Relaxed structures from a DFT study of these cases:
- an O vacancy with added N near the interface of amorphous Al2O3 on amorphous InGa3Zn2O8
- an O vacancy near the interface of amorphous Al2O3 on amorphous InGa3Zn2O8

They can include metastable forms and reference structures, such as a clean host or a free molecule. Learned potentials proposed many of the starting structures, and made any amorphous part.

A periodic cell (Al52Ga30In10NO157Zn20, charge -1), relaxed in r2SCAN:
270
Lattice="11 0 0 0 11 0 0 0 25.3497" pbc="T T T"
O 7.939 9.448 0.11
Ga 8.39 3.784 0.17
O 0.28 9.915 0.236
In 2.547 3.939 0.464
Zn 3.616 0.717 0.693
Zn 7.59 0.356 0.762
Ga 9.597 9.118 0.887
Ga 5.643 5.261 1.068
O 8.997 5.328 1.121
O 3.739 5.536 1.111
Ga 3.23 7.33 1.088
O 5.777 3.198 1.216
In 10.942 6.152 1.246
N 6.287 7.085 1.184
O 1.405 7.737 1.218
O 8.963 2.748 1.621
O 2.977 2.315 1.704
Zn 10.909 2.841 1.73
O 3.253 10.123 1.7
O 0.343 0.939 1.755
Zn 1.386 9.871 1.907
O 8.941 10.528 2.137
O 6.28 0.382 2.213
O 0.799 4.442 2.325
O 9.785 7.783 2.26
Zn 8.071 6.612 2.36
Ga 6.009 2.128 2.655
O 3.897 7.843 2.756
O 5.906 5.338 2.991
Zn 8.578 3.864 3.119
Ga 5.674 7.238 3.143
Ga 10.225 0.358 3.164
Ga 3.777 9.856 3.434
Ga 2.769 2.015 3.483
In 7.212 9.99 3.519
O 7.308 7.971 3.642
O 0.282 9.788 3.574
O 4.603 2.495 3.92
O 7.269 2.554 3.933
O 0.918 6.722 3.856
Ga 10.602 8.014 3.924
Zn 4.633 4.551 4.038
O 2.711 0.322 4.065
Ga 1.187 4.826 4.098
O 8.718 5.372 4.179
O 10.034 1.83 4.276
Zn 2.808 7.135 4.346
O 5.31 9.895 4.43
O 1.7 2.947 4.612
O 2.994 5.199 4.751
O 8.612 10.734 4.923
O 2.857 8.937 5.037
O 4.957 7.241 5.085
Zn 1.478 10.318 5.096
Ga 8.306 1.595 5.152
Ga 5.45 2.466 5.609
O 5.869 4.261 5.735
O 10.082 8.053 5.665
Zn 10.727 2.874 5.829
O 0.467 4.708 5.854
Ga 4.545 8.881 5.936
In 7.825 5.051 6.042
O 6.658 1.197 6.123
Zn 4.824 5.941 6.424
O 8.762 2.915 6.457
In 2.412 3.905 6.557
Zn 10.719 6.351 6.597
In 9.101 9.619 6.666
O 0.519 10.34 6.713
O 3.99 2.431 6.764
O 4.5 10.464 7.005
O 7.083 9.209 7.233
Ga 6.28 10.842 7.348
O 9.117 5.791 7.435
O 0.952 2.46 7.45
O 1.289 7.065 7.523
Zn 1.557 0.606 7.726
O 6.314 6.062 7.669
O 3.649 5.123 7.757
O 4.184 8.07 7.794
Ga 0.817 8.772 7.761
O 8.858 0.306 8.061
In 8.014 2.255 8.402
Ga 4.427 1.938 8.474
O 10.08 8.916 8.495
O 6.111 1.177 8.695
Zn 2.876 6.735 8.701
Ga 3.841 9.797 8.683
In 6.167 7.861 8.773
O 3.135 0.756 8.93
Ga 5.428 4.861 8.916
O 2 9.563 8.885
O 7.092 4 9.112
Ga 0.344 2.737 9.205
Zn 8.725 5.14 9.176
O 9.621 3.234 9.5
O 4.489 3.319 9.674
O 5.448 9.707 9.665
O 0.222 0.9 9.758
O 1.6 3.965 9.806
Ga 9.582 10.926 9.754
Ga 9.484 7.929 9.921
O 4.844 6.321 9.971
O 7.753 7.382 10.016
O 10.018 6.229 10.335
Zn 1.865 0.045 10.361
Zn 6.303 0.24 10.548
O 8.199 0.972 10.571
O 2.072 6.952 10.612
Ga 3.066 3.37 10.821
O 9.816 9.483 11.004
In 0.719 5.423 11.13
O 2.964 9.822 11.32
O 2.452 1.779 11.54
In 9.121 2.574 11.625
Zn 7.87 6.298 11.715
Ga 4.466 6.363 11.769
Ga 2.201 8.294 11.895
O 10.976 3.524 11.965
O 3.527 4.688 12.049
O 5.323 1.026 12.051
O 8.233 4.453 12.156
O 6.109 6.865 12.437
Zn 3.666 0.194 12.491
O 10.296 1.092 12.837
Ga 1.076 1.567 12.806
Ga 9.869 9.109 12.849
O 3.518 7.48 12.963
O 8.537 7.817 12.978
O 0.652 8.337 13.012
O 0.605 5.649 13.263
Ga 6.19 1.86 13.398
O 1.975 0.083 13.506
Ga 6.777 8.223 13.54
O 8.034 2.112 13.624
O 5.995 3.672 13.671
Al 0.06 4.051 13.676
Zn 4.117 4.134 13.763
Al 7.837 4.079 13.835
O 6.607 10.021 13.774
O 1.302 2.864 14.068
Al 0.72 7.051 14.27
O 9.738 10.019 14.445
Ga 9.465 0.941 14.586
O 9.565 4.022 14.605
O 7.526 5.594 14.801
Al 3.773 7.496 14.8
O 4.239 5.703 15.015
O 5.54 1.351 15.112
O 5.802 7.611 15.093
O 3.404 9.297 15.079
Al 2.042 10.476 15.133
O 2.123 6.782 15.246
O 10.373 7.274 15.348
Al 6.514 10.838 15.304
O 3.329 3.426 15.499
Al 5.909 5.787 15.629
Al 8.809 6.486 15.734
Al 1.491 2.512 15.841
O 8.102 0.369 15.914
O 10.581 1.899 15.895
Al 2.591 5.129 15.883
O 2.34 0.957 16.034
Al 9.995 8.992 15.957
O 0.728 9.653 16.036
O 0.9 4.281 16.124
O 8.309 8.21 16.088
Al 4.837 2.693 16.159
Al 9.895 3.568 16.401
O 5.872 4.12 16.482
O 5.792 9.806 16.512
Al 6.639 8.212 16.741
Al 4.125 9.362 16.715
O 9.06 5.178 16.938
O 8.174 2.867 16.954
O 4.133 7.655 17.015
O 6.753 6.371 17.183
Al 7.393 4.413 17.37
Al 8.072 1.207 17.482
O 2.737 5.319 17.624
O 2.981 10.196 17.639
O 4.407 1.94 17.655
O 1.65 2.527 17.805
Al 1.227 9.617 17.767
Al 2.781 1.02 17.918
O 10.285 9.108 18.099
O 10.404 3.451 18.222
Al 1.286 4.345 18.235
Al 2.982 6.989 18.167
O 1.507 7.954 18.228
O 6.642 0.617 18.336
O 9.47 0.805 18.491
O 6.959 8.544 18.463
O 1.007 0.193 18.594
Al 0.036 1.798 18.566
O 0.221 5.73 18.571
Al 7.355 6.837 18.94
Al 9.576 5.048 18.968
Al 10.864 7.428 18.961
O 7.612 4.776 19.092
O 9.101 6.861 19.103
Al 5.235 1.562 19.208
Al 6.49 10.065 19.388
Al 9.567 10.237 19.354
O 3.503 0.93 19.669
O 4.848 9.343 19.683
O 3.561 6.825 19.803
O 1.989 4.251 20.03
O 6.04 2.918 20.134
O 6.063 6.447 20.096
O 8.068 10.073 20.242
O 0.588 1.875 20.272
Al 1.127 0.127 20.484
Al 6.242 4.706 20.539
O 5.804 0.463 20.622
O 2.257 9.72 20.612
O 9.899 4.675 20.686
O 0.315 7.476 20.677
Al 5.016 7.831 20.683
Al 3.927 10.489 20.701
Al 3.037 5.49 20.808
O 10.574 10.305 20.765
Al 1.439 3.035 21.219
O 4.473 4.636 21.422
Al 6.642 1.816 21.495
Al 0.172 5.798 21.546
Al 1.861 8.128 21.554
O 6.356 8.568 21.663
O 1.92 6.237 21.939
Al 7.716 9.558 21.915
O 8.326 2.325 21.951
O 7.279 4.889 22.035
O 3.722 8.143 21.959
Al 8.954 4.197 22.137
O 2.815 2.421 22.214
O 1.149 0.369 22.279
O 0.586 3.986 22.397
O 4.052 10.9 22.524
Al 10.748 10.166 22.587
Al 4.217 3.4 22.677
O 9.226 9.046 22.694
O 5.711 2.476 22.847
O 9.906 6.008 22.77
O 7.195 0.081 22.864
O 0.931 8.81 23.037
Al 2.613 0.817 23.054
Al 8.54 1.341 23.445
Al 6.68 5.735 23.502
Al 9.355 7.459 23.522
Al 4.306 7.887 23.58
Al 5.495 10.752 23.607
O 5.114 6.379 23.662
O 10.056 0.483 23.836
O 9.368 3.714 23.889
O 7.696 7.1 23.999
Al 0.125 3.971 24.065
O 5.482 9.094 24.265
O 4.08 3.467 24.43
O 2.171 0.593 24.707
O 2.943 8.019 24.702
Al 5.775 2.637 24.773
O 6.734 4.462 24.781
Al 1.106 8.391 24.792
O 5.197 0.884 24.921
O 7.614 1.905 24.857
O 0.997 5.176 25.003
O 10.345 7.696 24.97
O 0.543 2.608 25.111
Al 6.765 8.156 25.143
Al 0.45 0.776 25.208

A periodic cell (Al52Ga30In10NO157Zn20, charge +1), relaxed in r2SCAN:
270
Lattice="11 0 0 0 11 0 0 0 25.3497" pbc="T T T"
Ga 8.377 3.873 0.221
N 5.418 6.941 0.194
O 7.91 9.425 0.185
O 0.281 9.903 0.287
In 2.448 3.842 0.457
Zn 3.602 0.664 0.693
Zn 7.641 0.38 0.752
Ga 9.595 9.087 0.929
Ga 5.424 5.104 0.997
Ga 3.374 7.247 0.972
O 8.93 5.444 1.128
O 5.783 3.192 1.229
O 1.487 7.698 1.195
O 3.561 5.375 1.304
In 10.962 6.167 1.261
O 8.938 2.8 1.629
O 2.982 2.254 1.693
Zn 10.88 2.835 1.735
O 3.281 10.099 1.736
O 0.342 0.97 1.773
Zn 1.441 9.68 1.907
O 8.992 10.548 2.139
O 6.28 0.351 2.166
O 0.729 4.431 2.336
O 9.82 7.787 2.326
Ga 6.026 2.079 2.64
Zn 8.232 6.413 2.703
O 3.953 7.782 2.713
O 7.117 8.028 2.746
O 5.959 5.556 2.77
Ga 10.29 0.353 3.193
Zn 8.645 3.71 3.272
Ga 5.599 7.31 3.42
Ga 3.855 9.848 3.444
In 7.287 9.985 3.432
Ga 2.821 1.987 3.476
O 0.38 9.801 3.603
O 0.908 6.693 3.832
O 4.639 2.541 3.865
O 7.275 2.458 3.94
Zn 4.745 4.583 3.898
Ga 10.677 8.05 3.96
Ga 1.249 4.786 4.076
O 2.889 0.322 4.161
Zn 2.75 7.122 4.237
O 10.006 1.838 4.3
O 8.637 5.292 4.274
O 5.436 9.66 4.357
O 1.759 2.941 4.583
O 3.087 5.23 4.671
O 8.649 10.655 4.9
O 2.969 8.867 4.997
Zn 1.617 10.307 5.136
Ga 8.292 1.506 5.203
O 5.232 7.196 5.219
Ga 5.473 2.448 5.572
O 5.88 4.261 5.602
O 9.98 7.976 5.622
O 0.488 4.684 5.812
Zn 10.669 2.897 5.889
Ga 4.609 8.816 5.993
O 6.622 1.107 6.07
In 7.779 4.999 6.211
Zn 4.763 5.82 6.429
O 8.718 2.857 6.494
In 2.409 3.85 6.541
Zn 10.727 6.319 6.597
O 4.032 2.437 6.735
In 9.111 9.569 6.695
O 0.54 10.271 6.675
O 4.515 10.427 6.968
O 7.073 9.155 7.193
O 0.938 2.442 7.441
O 1.329 7.044 7.44
Ga 6.29 10.802 7.383
O 9.175 5.715 7.486
O 6.29 5.986 7.659
Zn 1.48 0.562 7.768
O 3.593 5.08 7.753
O 4.197 8.033 7.793
Ga 0.841 8.726 7.772
O 8.854 0.25 8.075
Ga 4.429 1.923 8.449
In 8.039 2.217 8.493
O 10.102 8.826 8.464
O 6.119 1.177 8.674
Zn 2.857 6.689 8.709
Ga 3.845 9.785 8.669
In 6.172 7.815 8.774
O 3.142 0.73 8.881
O 2.009 9.54 8.883
Ga 5.462 4.823 8.975
O 7.134 3.992 9.117
Ga 0.374 2.732 9.218
Zn 8.777 5.126 9.264
O 9.658 3.222 9.537
O 5.494 9.72 9.591
O 0.25 0.867 9.704
O 4.5 3.294 9.662
O 1.613 3.957 9.819
Ga 9.585 10.937 9.789
Ga 9.499 7.906 9.928
O 4.858 6.298 9.968
O 7.774 7.322 9.979
Zn 1.911 0.044 10.365
O 10.055 6.227 10.381
Zn 6.296 0.249 10.552
O 8.205 1.013 10.555
O 2.084 6.931 10.6
Ga 3.08 3.352 10.823
O 9.803 9.479 10.983
In 0.741 5.395 11.192
O 3.016 9.798 11.291
O 2.451 1.748 11.495
In 9.158 2.6 11.673
Zn 7.864 6.308 11.736
Ga 4.459 6.36 11.771
Ga 2.204 8.292 11.872
O 5.321 1.03 12.045
O 3.541 4.674 12.041
O 0.006 3.531 12.059
O 8.209 4.458 12.139
O 6.099 6.897 12.418
Zn 3.68 0.166 12.504
O 10.291 1.051 12.801
Ga 1.066 1.55 12.765
Ga 9.871 9.12 12.84
O 3.504 7.476 12.957
O 8.526 7.841 12.962
O 0.649 8.343 12.986
O 0.676 5.653 13.296
Ga 6.192 1.868 13.393
O 1.971 0.054 13.471
Ga 6.766 8.245 13.531
O 8.038 2.111 13.617
O 5.995 3.678 13.674
Al 0.163 4.066 13.83
Zn 4.111 4.126 13.766
Al 7.839 4.092 13.829
O 6.591 10.04 13.77
O 1.379 2.788 14.035
Al 0.734 7.078 14.27
O 9.732 10.029 14.435
Ga 9.463 0.946 14.571
O 9.552 4.029 14.59
O 7.519 5.607 14.796
Al 3.768 7.509 14.788
O 4.223 5.712 15.004
O 5.536 1.367 15.109
O 5.789 7.623 15.084
O 3.402 9.309 15.077
Al 2.033 10.479 15.109
O 2.124 6.831 15.273
O 10.369 7.292 15.331
Al 6.505 10.854 15.302
O 3.325 3.438 15.512
Al 5.896 5.795 15.616
Al 8.809 6.5 15.716
Al 1.523 2.514 15.809
O 8.097 0.379 15.909
O 10.581 1.908 15.881
O 0.857 4.302 15.877
Al 2.56 5.147 15.854
Al 9.986 9.005 15.939
O 2.341 0.947 16.036
O 0.723 9.663 16.03
O 8.302 8.221 16.078
Al 4.838 2.708 16.154
Al 9.889 3.584 16.373
O 5.867 4.135 16.481
O 5.782 9.826 16.515
Al 6.625 8.225 16.717
Al 4.113 9.371 16.711
O 8.181 2.893 16.95
O 9.069 5.202 16.937
O 4.137 7.665 17.032
O 6.749 6.383 17.175
Al 7.391 4.439 17.356
Al 8.073 1.232 17.463
O 2.674 5.315 17.603
O 4.399 1.962 17.655
O 2.989 10.203 17.666
O 1.649 2.576 17.765
Al 1.224 9.633 17.756
Al 2.778 1.034 17.899
O 10.282 9.132 18.106
O 10.429 3.484 18.198
Al 2.963 6.987 18.15
O 1.499 7.971 18.236
O 6.637 0.667 18.332
Al 1.317 4.342 18.354
O 6.944 8.568 18.442
O 9.457 0.825 18.493
Al 0.028 1.813 18.531
O 1.008 0.219 18.581
O 0.247 5.736 18.638
Al 9.573 5.069 18.941
Al 7.356 6.866 18.904
Al 10.855 7.455 18.951
O 7.608 4.787 19.088
O 9.1 6.879 19.07
Al 5.219 1.609 19.207
Al 6.484 10.107 19.327
Al 9.542 10.25 19.349
O 3.485 0.971 19.67
O 4.87 9.373 19.724
O 3.562 6.815 19.788
O 2.049 4.237 20.083
O 6.073 6.475 20.08
O 0.591 1.91 20.244
O 5.993 2.979 20.163
O 8.031 10.058 20.235
Al 1.105 0.154 20.468
Al 6.276 4.751 20.524
O 5.798 0.512 20.617
O 2.248 9.743 20.634
O 9.864 4.716 20.675
O 0.266 7.531 20.68
Al 5.017 7.839 20.66
Al 3.909 10.533 20.676
O 10.543 10.343 20.765
Al 3.038 5.529 20.853
Al 1.421 3.034 21.251
Al 6.648 1.857 21.48
Al 0.118 5.846 21.513
Al 1.812 8.15 21.547
O 4.491 4.759 21.568
O 6.336 8.497 21.762
O 1.859 6.258 21.929
O 3.714 8.076 21.948
Al 7.677 9.561 21.905
O 8.319 2.391 21.965
O 7.263 4.946 22.065
Al 8.964 4.24 22.151
O 1.113 0.417 22.267
O 2.797 2.458 22.28
O 0.507 3.975 22.391
O 4.018 10.916 22.505
Al 10.716 10.203 22.582
Al 4.213 3.422 22.707
O 9.188 9.079 22.712
O 7.203 0.132 22.832
O 9.867 6.034 22.767
O 5.686 2.449 22.856
O 0.887 8.841 23.036
Al 2.577 0.823 23.056
Al 8.545 1.389 23.448
Al 6.727 5.765 23.541
Al 9.367 7.498 23.528
Al 5.494 10.928 23.542
Al 4.269 8.138 23.57
O 10.041 0.5 23.869
O 9.332 3.755 23.934
O 5.156 6.596 24.021
O 7.704 7.137 24.046
Al 0.095 3.975 24.067
O 5.484 9.28 24.212
O 4.127 3.596 24.462
O 2.908 8.094 24.65
O 2.155 0.566 24.709
Al 5.786 2.648 24.775
O 6.707 4.482 24.781
Al 1.099 8.407 24.787
O 5.144 0.952 24.918
O 7.598 1.916 24.864
O 0.96 5.176 25.002
O 10.341 7.708 24.993
Al 6.713 8.27 25.028
O 0.556 2.608 25.107
Al 0.448 0.758 25.247

A periodic cell (Al52Ga30In10NO157Zn20, charge +3), relaxed in r2SCAN:
270
Lattice="11 0 0 0 11 0 0 0 25.3497" pbc="T T T"
Ga 8.37 3.843 0.216
O 7.903 9.454 0.154
O 0.285 9.907 0.292
In 2.489 3.728 0.404
N 5.772 7.108 0.582
Zn 7.529 0.377 0.74
Zn 3.632 0.497 0.717
Ga 3.067 7.033 0.757
Ga 9.581 9.107 0.89
Ga 5.511 5.103 1.081
O 8.88 5.445 1.112
In 10.888 6.149 1.142
O 4.855 7.824 1.126
O 3.632 5.36 1.151
O 1.431 7.689 1.188
O 5.803 3.217 1.275
O 8.976 2.792 1.626
O 3.033 2.159 1.678
Zn 10.909 2.868 1.695
O 0.348 0.993 1.765
Zn 1.39 9.659 1.934
O 3.264 9.934 1.859
O 8.966 10.56 2.12
O 6.222 0.348 2.238
O 9.872 7.793 2.247
O 0.733 4.492 2.28
Ga 5.969 2.095 2.69
Zn 8.367 6.322 2.772
O 5.741 5.694 2.911
Ga 10.254 0.401 3.161
O 7.385 7.92 3.153
Zn 8.715 3.55 3.345
In 7.313 9.975 3.42
Ga 2.788 2.01 3.465
O 0.339 9.845 3.607
Ga 3.802 9.932 3.58
Ga 5.819 7.351 3.801
O 4.578 2.601 3.889
O 0.88 6.748 3.941
Ga 10.623 8.08 3.925
O 7.215 2.438 3.988
Zn 4.623 4.651 4.049
Ga 1.169 4.822 4.042
O 5.399 9.28 4.143
O 2.917 0.38 4.275
O 9.899 1.854 4.295
O 8.625 5.163 4.31
O 1.653 2.936 4.502
O 2.944 5.23 4.781
O 8.605 10.633 4.928
O 2.949 8.826 4.981
Zn 1.566 10.322 5.139
Ga 8.188 1.44 5.25
Zn 2.261 7.024 5.315
O 5.112 7.08 5.444
O 9.837 7.962 5.546
Ga 5.409 2.402 5.596
O 5.844 4.218 5.676
O 0.356 4.661 5.762
Zn 10.573 2.873 5.909
O 6.488 0.975 6.017
Ga 4.499 8.7 6.149
In 7.763 4.896 6.244
O 8.625 2.772 6.549
In 2.286 3.8 6.499
Zn 10.584 6.332 6.495
O 0.467 10.283 6.647
O 3.958 2.443 6.739
Zn 4.749 5.62 6.661
In 9.022 9.512 6.715
O 4.432 10.355 6.964
O 1.358 7.142 7.076
O 6.971 9.092 7.16
O 0.876 2.405 7.43
O 9.149 5.643 7.502
Ga 6.198 10.745 7.468
O 3.29 5.112 7.72
Ga 0.801 8.737 7.713
Zn 1.433 0.526 7.8
O 6.287 5.867 7.81
O 4.124 8.002 7.948
O 8.812 0.153 8.146
O 10.08 8.618 8.358
Ga 4.389 1.968 8.454
O 6.093 1.236 8.641
In 8.054 2.171 8.572
Zn 2.849 6.63 8.812
In 6.16 7.794 8.821
O 1.926 9.571 8.842
Ga 3.784 9.797 8.768
O 3.139 0.731 8.894
Ga 0.41 2.724 9.235
Ga 5.665 4.793 9.267
Zn 8.873 5.078 9.315
O 7.256 3.936 9.378
O 5.544 9.801 9.493
O 9.7 3.187 9.553
O 0.252 0.861 9.711
O 4.499 3.345 9.658
O 1.619 3.965 9.84
Ga 9.499 7.903 9.933
Ga 9.578 10.965 9.861
O 7.764 7.366 10.019
O 4.871 6.277 10.053
Zn 1.9 0.078 10.404
O 10.057 6.228 10.402
Zn 6.293 0.29 10.562
O 8.195 1.038 10.585
O 2.006 6.965 10.555
Ga 3.086 3.379 10.849
O 9.858 9.474 10.954
In 0.733 5.389 11.229
O 3.077 9.785 11.187
O 2.464 1.759 11.487
In 9.175 2.631 11.709
Zn 7.918 6.337 11.778
Ga 2.221 8.306 11.845
Ga 4.512 6.357 11.87
O 5.324 1.05 12.043
O 0.033 3.531 12.093
O 3.552 4.689 12.068
O 8.251 4.491 12.164
Zn 3.701 0.155 12.489
O 6.147 6.918 12.455
O 10.304 1.036 12.779
Ga 1.074 1.561 12.764
Ga 9.913 9.149 12.842
O 3.51 7.507 12.949
O 8.563 7.881 12.957
O 0.681 8.36 12.968
O 0.698 5.669 13.307
O 1.99 0.03 13.421
Ga 6.212 1.879 13.396
O 8.059 2.123 13.62
O 6.017 3.693 13.645
Ga 6.81 8.278 13.558
Zn 4.128 4.105 13.786
Al 7.859 4.109 13.843
O 6.608 10.072 13.765
Al 0.206 4.082 13.883
O 1.421 2.78 14.03
Al 0.758 7.104 14.271
O 9.758 10.045 14.441
Ga 9.479 0.953 14.576
O 9.569 4.039 14.597
O 7.538 5.625 14.801
Al 3.787 7.534 14.803
O 4.243 5.731 14.98
O 5.554 1.387 15.109
O 5.81 7.645 15.087
O 3.437 9.338 15.06
Al 2.056 10.489 15.083
O 2.146 6.856 15.272
O 10.392 7.309 15.329
Al 6.521 10.874 15.306
O 3.346 3.452 15.519
Al 5.912 5.815 15.611
Al 8.835 6.513 15.715
Al 1.555 2.522 15.804
O 0.881 4.319 15.826
Al 2.58 5.167 15.84
O 8.113 0.396 15.908
O 10.601 1.92 15.875
O 2.367 0.951 16.015
Al 10.01 9.018 15.95
O 0.759 9.664 16.01
O 8.318 8.233 16.067
Al 4.857 2.722 16.162
Al 9.89 3.588 16.371
O 5.881 4.153 16.469
O 5.807 9.843 16.521
Al 6.648 8.238 16.714
Al 4.137 9.394 16.701
O 8.191 2.913 16.945
O 9.089 5.218 16.941
O 4.141 7.681 17.003
O 6.759 6.395 17.178
Al 7.401 4.461 17.348
Al 8.083 1.254 17.457
O 2.682 5.327 17.589
O 4.415 1.977 17.659
O 1.672 2.589 17.744
Al 1.256 9.645 17.736
O 3.017 10.216 17.668
Al 2.799 1.044 17.889
Al 2.98 6.998 18.135
O 10.294 9.144 18.069
O 10.457 3.5 18.178
O 1.518 7.985 18.238
O 6.648 0.692 18.331
Al 1.344 4.348 18.358
O 6.961 8.577 18.44
O 9.473 0.843 18.475
Al 0.045 1.823 18.5
O 1.025 0.23 18.557
O 0.277 5.742 18.668
Al 9.591 5.077 18.923
Al 7.377 6.877 18.9
Al 10.87 7.469 18.934
O 7.619 4.8 19.084
O 9.121 6.89 19.055
Al 5.232 1.625 19.211
Al 6.497 10.124 19.298
Al 9.557 10.265 19.314
O 3.5 0.987 19.672
O 4.892 9.39 19.716
O 3.609 6.81 19.762
O 2.088 4.234 20.074
O 6.12 6.498 20.11
O 0.608 1.922 20.215
O 6.011 2.992 20.176
O 8.045 10.078 20.208
Al 1.119 0.174 20.443
Al 6.315 4.763 20.518
O 5.82 0.523 20.627
Al 5.039 7.855 20.644
O 2.256 9.767 20.624
O 9.87 4.715 20.657
O 0.262 7.557 20.669
O 10.554 10.366 20.735
Al 3.921 10.544 20.667
Al 3.074 5.533 20.836
Al 1.447 3.03 21.229
Al 0.145 5.844 21.45
Al 6.676 1.871 21.471
Al 1.817 8.165 21.505
O 4.516 4.758 21.579
O 6.338 8.535 21.791
O 1.875 6.271 21.886
O 3.716 8.101 21.908
Al 7.688 9.597 21.866
O 8.343 2.393 21.982
Al 8.997 4.239 22.145
O 7.285 4.921 22.078
O 1.105 0.446 22.259
O 2.807 2.454 22.279
O 0.521 3.963 22.364
Al 10.713 10.238 22.539
O 4.018 10.932 22.503
Al 4.238 3.396 22.68
O 9.194 9.102 22.682
O 9.937 6.013 22.75
O 7.229 0.133 22.855
O 5.699 2.4 22.873
Al 2.574 0.822 23.05
O 0.876 8.877 22.993
Al 9.416 7.499 23.434
Al 8.55 1.392 23.462
Al 6.708 5.771 23.518
Al 4.291 8.126 23.516
Al 5.498 10.966 23.517
O 10.053 0.512 23.886
O 9.362 3.774 23.955
Al 0.131 4 24.034
O 5.238 6.681 24.013
O 7.77 7.114 23.972
O 5.448 9.31 24.202
O 4.141 3.531 24.445
O 2.855 8.016 24.55
O 2.182 0.523 24.721
Al 1.056 8.456 24.717
Al 5.775 2.641 24.791
O 6.682 4.535 24.833
Al 6.794 8.329 24.792
O 7.595 1.952 24.879
O 10.346 7.722 24.935
O 5.19 0.916 24.977
O 1.044 5.179 24.981
O 0.614 2.619 25.079
Al 0.459 0.761 25.231
